Relaxed structures: In0.625Ga0.375P/In0.375Ga0.625P on GaAs(001)

Each layer is strained to the substrate's lattice, and an alloy is one quasirandom cell.

A superlattice of the two layers (Ga22In26P48), relaxed in r2SCAN:
96
Lattice="7.9917 0 0 0 7.9917 0 0 0 34.0372" pbc="T T T"
In 0.014 4.044 0.705
Ga 3.988 4.043 0.702
In 0.012 7.928 0.705
In 3.984 7.939 0.71
P 2.111 4.03 2.127
P 5.887 4.03 2.085
P 1.996 7.965 2.25
P 5.996 7.966 2.207
In 5.957 2.04 3.632
In 2.039 2.039 3.691
In 5.956 5.957 3.692
In 2.039 5.957 3.751
P 7.965 2.112 5.146
P 7.965 5.886 5.185
P 4.029 1.997 5.26
P 4.029 5.995 5.299
Ga 4.04 0.007 6.581
In 7.943 0.012 6.564
Ga 4.029 3.988 6.567
Ga 7.945 3.99 6.557
P 1.991 3.992 7.774
P 2.102 0.002 7.882
P 5.985 3.992 7.952
P 5.884 0.002 8.062
In 2.03 2.034 9.334
Ga 5.952 2.033 9.331
In 2.029 5.956 9.334
Ga 5.953 5.958 9.335
P 7.886 1.998 10.667
P 7.886 5.993 10.68
P 4.095 2.104 10.786
P 4.094 5.888 10.798
In 4.038 0.008 12.206
In 7.944 0.008 12.199
Ga 4.047 3.988 12.196
In 7.954 3.987 12.199
P 2.113 3.976 13.551
P 5.888 3.976 13.648
P 1.993 0.02 13.674
P 5.994 0.02 13.771
In 2.039 5.955 15.115
In 2.04 2.038 15.186
In 5.958 5.955 15.186
In 5.956 2.038 15.257
P 0.022 5.886 16.611
P 0.021 2.111 16.709
P 3.978 5.992 16.724
P 3.978 1.994 16.824
Ga 0.011 4.045 18.051
Ga 3.987 4.039 18.062
Ga 3.988 7.942 18.075
In 0.012 7.953 18.059
P 5.995 4.095 19.348
P 2 4.094 19.368
P 2.108 7.887 19.479
P 5.889 7.887 19.458
In 2.038 2.031 20.824
In 5.956 2.031 20.809
Ga 2.034 5.953 20.825
Ga 5.962 5.953 20.812
P 7.99 5.986 22.081
P 4.001 5.883 22.2
P 7.989 1.99 22.254
P 4.002 2.106 22.374
In 0 4.032 23.689
Ga 3.999 4.034 23.695
In 0 7.942 23.691
In 3.999 7.951 23.691
P 2.105 4.014 25.106
P 5.89 4.014 25.109
P 2 7.986 25.22
P 5.994 7.986 25.223
Ga 2.034 2.037 26.461
Ga 5.961 2.037 26.462
Ga 2.033 5.967 26.452
Ga 5.962 5.967 26.453
P 0.001 2.109 27.728
P 0.001 5.894 27.678
P 3.998 1.999 27.835
P 3.998 5.992 27.784
Ga 0 4.035 29.099
Ga 3.998 4.029 29.112
In -0.001 7.967 29.116
Ga 3.998 7.954 29.124
P 1.999 4.083 30.403
P 5.994 4.082 30.41
P 2.108 7.896 30.515
P 5.886 7.897 30.522
In 2.037 2.03 31.874
In 5.956 2.03 31.887
Ga 2.034 5.952 31.851
Ga 5.96 5.952 31.861
P 0.007 5.985 33.117
P 3.991 5.883 33.235
P 0.007 1.99 33.32
P 3.99 2.101 33.437
